Relaxed structures: P63/mmc Zr2N2S(0001) on P63mc ZnO(0001)A

3 cells of Zr2N2S(0001) on 4 of ZnO(0001)A, with [01-10] along [11-20]; the film is strained by +3.3% and +3.3% in the plane and −2.1% along its normal. The learned potential PET-MAD placed the film on the substrate, for up to three pairs of terminations. DFT then relaxed up to 6 Å on each side of the interface, with the rest of the substrate held and the rest of the film rigid, and the same atoms of each slab alone.

The interface (24 N, 36 O, 12 S, 36 Zn and 24 Zr atoms), relaxed in r2SCAN+rVV10:
132
Lattice="6.4641 0 0 -3.232 5.5981 0 0 0 61.44" pbc="T T F"
Zn -1.612 2.805 6.758
O 4.848 1.049 7.591
O -0.094 3.686 7.593
O 3.323 3.683 7.595
O 1.618 0.936 7.674
Zn 1.617 4.669 7.996
Zn 0.112 1.801 8.367
Zn 3.119 1.805 8.365
Zn -1.618 4.797 8.37
O 1.617 4.664 10.07
O -0.005 1.868 10.312
O 3.227 1.868 10.313
O -1.617 4.663 10.313
Zn 1.614 0.933 10.905
Zn 4.846 0.889 10.86
Zn 0.038 3.752 10.862
Zn 3.193 3.752 10.863
O 1.616 0.933 12.847
O 4.848 0.933 12.847
O 0 3.732 12.847
O 3.232 3.732 12.847
Zn 0 1.866 13.472
Zn 3.232 1.866 13.472
Zn -1.616 4.665 13.472
Zn 1.616 4.665 13.472
O 0 1.866 15.448
O 3.232 1.866 15.448
O -1.616 4.665 15.448
O 1.616 4.665 15.448
Zn 1.616 0.933 16.073
Zn 4.848 0.933 16.073
Zn 0 3.732 16.073
Zn 3.232 3.732 16.073
O 1.616 0.933 18.049
O 4.848 0.933 18.049
O 0 3.732 18.049
O 3.232 3.732 18.049
Zn 0 1.866 18.674
Zn 3.232 1.866 18.674
Zn -1.616 4.665 18.674
Zn 1.616 4.665 18.674
O 0 1.866 20.65
O 3.232 1.866 20.65
O -1.616 4.665 20.65
O 1.616 4.665 20.65
Zn 1.616 0.933 21.275
Zn 4.848 0.933 21.275
Zn 0 3.732 21.275
Zn 3.232 3.732 21.275
O 1.616 0.933 23.25
O 4.848 0.933 23.25
O 0 3.732 23.25
O 3.232 3.732 23.25
Zn 0 1.866 23.876
Zn 3.232 1.866 23.876
Zn -1.616 4.665 23.876
Zn 1.616 4.665 23.876
O -0.005 1.824 25.844
O -1.642 4.68 25.833
O 1.608 4.663 25.838
O 3.297 1.902 25.883
Zn -0.024 3.713 26.331
Zn 1.659 0.952 26.445
Zn 3.221 3.776 26.53
Zn 4.869 0.894 26.554
O -0.084 3.679 28.28
O 1.744 0.989 28.38
O 3.138 3.92 28.517
O 4.914 0.763 28.568
Zn 3.377 1.952 29.074
Zn 0.049 1.702 29.16
Zn -1.653 4.766 29.205
Zr 1.238 4.358 29.57
N 0.883 2.57 30.733
N -0.337 5.21 30.739
N 4.008 2.634 30.846
Zr 2.57 1.541 31.797
Zr -0.808 3.349 31.858
S -1.772 5.197 33.525
S 4.632 1.48 33.563
S 1.411 3.271 33.59
Zr 2.495 1.444 35.423
Zr -0.728 3.302 35.428
Zr 2.494 5.163 35.401
N 0.336 1.421 35.835
N 3.577 3.316 35.837
N 0.349 5.171 35.835
N 2.497 1.437 37.546
N -0.735 3.303 37.546
N 2.497 5.169 37.546
Zr 0.343 1.436 37.954
Zr 3.575 3.302 37.954
Zr 0.343 5.168 37.954
S 4.651 1.435 39.824
S 1.419 3.301 39.824
S -1.813 5.167 39.824
Zr 0.342 1.436 41.694
Zr 3.574 3.302 41.694
Zr 0.342 5.168 41.694
N 2.495 1.436 42.102
N -0.737 3.302 42.102
N 2.495 5.168 42.102
N 0.342 1.435 43.829
N 3.574 3.301 43.829
N 0.342 5.167 43.829
Zr 2.496 1.437 44.236
Zr -0.736 3.303 44.236
Zr 2.496 5.169 44.236
S 4.653 1.436 46.108
S 1.421 3.302 46.108
S -1.811 5.168 46.108
Zr 2.498 1.437 47.978
Zr -0.734 3.303 47.978
Zr 2.498 5.169 47.978
N 0.344 1.437 48.385
N 3.576 3.303 48.385
N 0.344 5.169 48.385
N 2.497 1.437 50.112
N -0.735 3.303 50.112
N 2.497 5.169 50.112
Zr 0.341 1.437 50.507
Zr 3.573 3.303 50.507
Zr 0.341 5.169 50.507
S 4.649 1.434 52.378
S 1.417 3.3 52.378
S -1.815 5.166 52.378
Zr 0.34 1.435 54.225
Zr 3.572 3.301 54.225
Zr 0.34 5.167 54.225
N 2.493 1.438 54.707
N -0.739 3.304 54.707
N 2.493 5.17 54.707

The strained slab of P63/mmc Zr2N2S(0001) alone (24 N, 12 S and 24 Zr atoms), relaxed in r2SCAN+rVV10:
60
Lattice="6.4641 0 0 -3.232 5.5981 0 0 0 38.4" pbc="T T F"
N 0.356 1.444 7.471
N 3.587 3.311 7.472
N 0.355 5.176 7.471
Zr 2.51 1.445 7.942
Zr -0.722 3.311 7.942
Zr 2.51 5.178 7.942
S 4.664 1.444 9.795
S 1.432 3.31 9.795
S -1.8 5.176 9.794
Zr 2.509 1.443 11.657
Zr -0.723 3.309 11.657
Zr 2.509 5.175 11.657
N 0.354 1.443 12.066
N 3.586 3.309 12.066
N 0.354 5.175 12.066
N 2.508 1.443 13.782
N -0.724 3.309 13.782
N 2.508 5.175 13.782
Zr 0.355 1.442 14.189
Zr 3.587 3.308 14.189
Zr 0.355 5.174 14.189
S 4.662 1.442 16.06
S 1.43 3.308 16.06
S -1.802 5.174 16.06
Zr 0.353 1.442 17.93
Zr 3.585 3.308 17.93
Zr 0.353 5.174 17.93
N 2.507 1.442 18.338
N -0.725 3.308 18.338
N 2.507 5.174 18.338
N 0.353 1.441 20.064
N 3.585 3.307 20.064
N 0.353 5.173 20.064
Zr 2.507 1.443 20.472
Zr -0.725 3.309 20.472
Zr 2.507 5.175 20.472
S 4.664 1.442 22.343
S 1.432 3.308 22.343
S -1.8 5.174 22.343
Zr 2.509 1.443 24.213
Zr -0.723 3.309 24.213
Zr 2.509 5.175 24.213
N 0.355 1.443 24.621
N 3.587 3.309 24.621
N 0.355 5.175 24.621
N 2.508 1.443 26.347
N -0.724 3.309 26.347
N 2.508 5.175 26.347
Zr 0.352 1.443 26.743
Zr 3.584 3.309 26.743
Zr 0.352 5.175 26.743
S 4.66 1.44 28.614
S 1.428 3.306 28.614
S -1.804 5.173 28.614
Zr 0.351 1.441 30.46
Zr 3.583 3.307 30.46
Zr 0.351 5.173 30.46
N 2.504 1.444 30.942
N -0.728 3.31 30.942
N 2.504 5.176 30.942

The interface (24 N, 36 O, 12 S, 36 Zn and 24 Zr atoms), relaxed in r2SCAN+rVV10:
132
Lattice="6.4641 0 0 -3.232 5.5981 0 0 0 60.48" pbc="T T F"
O 1.612 0.902 6.68
O -0.032 3.749 6.685
O 3.259 3.75 6.683
Zn -1.618 4.667 7.189
Zn 0.236 2.005 7.261
Zn 2.99 2.005 7.258
Zn 1.613 4.393 7.252
O -0.012 1.861 9.201
O 3.242 1.861 9.197
O -1.617 4.666 9.238
O 1.615 4.678 9.194
Zn 1.615 0.912 9.837
Zn 4.846 0.931 9.84
Zn -0.019 3.743 9.836
Zn 3.249 3.742 9.835
O 1.616 0.933 11.807
O 4.848 0.933 11.807
O 0 3.732 11.807
O 3.232 3.732 11.807
Zn 0 1.866 12.432
Zn 3.232 1.866 12.432
Zn -1.616 4.665 12.432
Zn 1.616 4.665 12.432
O 0 1.866 14.408
O 3.232 1.866 14.408
O -1.616 4.665 14.408
O 1.616 4.665 14.408
Zn 1.616 0.933 15.033
Zn 4.848 0.933 15.033
Zn 0 3.732 15.033
Zn 3.232 3.732 15.033
O 1.616 0.933 17.008
O 4.848 0.933 17.008
O 0 3.732 17.008
O 3.232 3.732 17.008
Zn 0 1.866 17.634
Zn 3.232 1.866 17.634
Zn -1.616 4.665 17.634
Zn 1.616 4.665 17.634
O 0 1.866 19.609
O 3.232 1.866 19.609
O -1.616 4.665 19.609
O 1.616 4.665 19.609
Zn 1.616 0.933 20.235
Zn 4.848 0.933 20.235
Zn 0 3.732 20.235
Zn 3.232 3.732 20.235
O 1.616 0.933 22.21
O 4.848 0.933 22.21
O 0 3.732 22.21
O 3.232 3.732 22.21
Zn 0 1.866 22.836
Zn 3.232 1.866 22.836
Zn -1.616 4.665 22.836
Zn 1.616 4.665 22.836
O -0.002 1.865 24.821
O 3.186 1.866 24.794
O -1.596 4.624 24.794
O 1.638 4.702 24.794
Zn 1.605 0.882 25.432
Zn 4.808 0.965 25.432
Zn 0.046 3.748 25.432
Zn 3.23 3.731 25.44
O 1.562 0.772 27.402
O 4.734 1.054 27.402
O 3.229 3.73 27.383
O 0.16 3.764 27.402
Zn -0.003 1.863 27.869
Zn 3.038 1.883 28.104
Zn -1.54 4.487 28.104
Zn 1.725 4.819 28.105
O -0.003 1.862 29.836
N 2.593 1.995 30.072
N -1.418 4.044 30.071
N 2.045 5.145 30.072
Zr 0.773 0.039 30.751
Zr 4.494 2.101 30.751
Zr 1.187 3.446 30.751
S 3.227 3.727 32.604
S -0.005 1.86 32.707
S -0.005 5.592 32.661
Zr 4.29 1.831 34.521
Zr 1.053 3.752 34.521
Zr -2.129 5.595 34.521
N 2.149 1.876 34.931
N -1.097 3.717 34.931
N 2.163 5.584 34.931
N 4.303 1.86 36.645
N 1.071 3.726 36.645
N -2.161 5.592 36.645
Zr 2.15 1.859 37.052
Zr -1.082 3.725 37.052
Zr 2.15 5.591 37.052
S -0.007 1.858 38.923
S 3.225 3.724 38.923
S -0.007 5.59 38.923
Zr 2.148 1.859 40.793
Zr -1.084 3.725 40.793
Zr 2.148 5.591 40.793
N 4.302 1.859 41.201
N 1.07 3.725 41.201
N -2.162 5.591 41.201
N 2.148 1.858 42.928
N -1.084 3.724 42.928
N 2.148 5.59 42.928
Zr 4.302 1.86 43.335
Zr 1.07 3.726 43.335
Zr -2.162 5.592 43.335
S -0.005 1.859 45.207
S 3.227 3.725 45.207
S -0.005 5.591 45.207
Zr 4.304 1.86 47.077
Zr 1.072 3.726 47.077
Zr -2.16 5.592 47.077
N 2.15 1.86 47.484
N -1.082 3.726 47.484
N 2.15 5.592 47.484
N 4.303 1.86 49.21
N 1.071 3.726 49.21
N -2.161 5.592 49.21
Zr 2.147 1.86 49.606
Zr -1.085 3.726 49.606
Zr 2.147 5.592 49.606
S -0.009 1.857 51.477
S 3.223 3.723 51.477
S -0.009 5.589 51.477
Zr 2.146 1.858 53.323
Zr -1.086 3.724 53.323
Zr 2.146 5.59 53.323
N 4.299 1.861 53.806
N 1.067 3.727 53.806
N -2.165 5.593 53.806
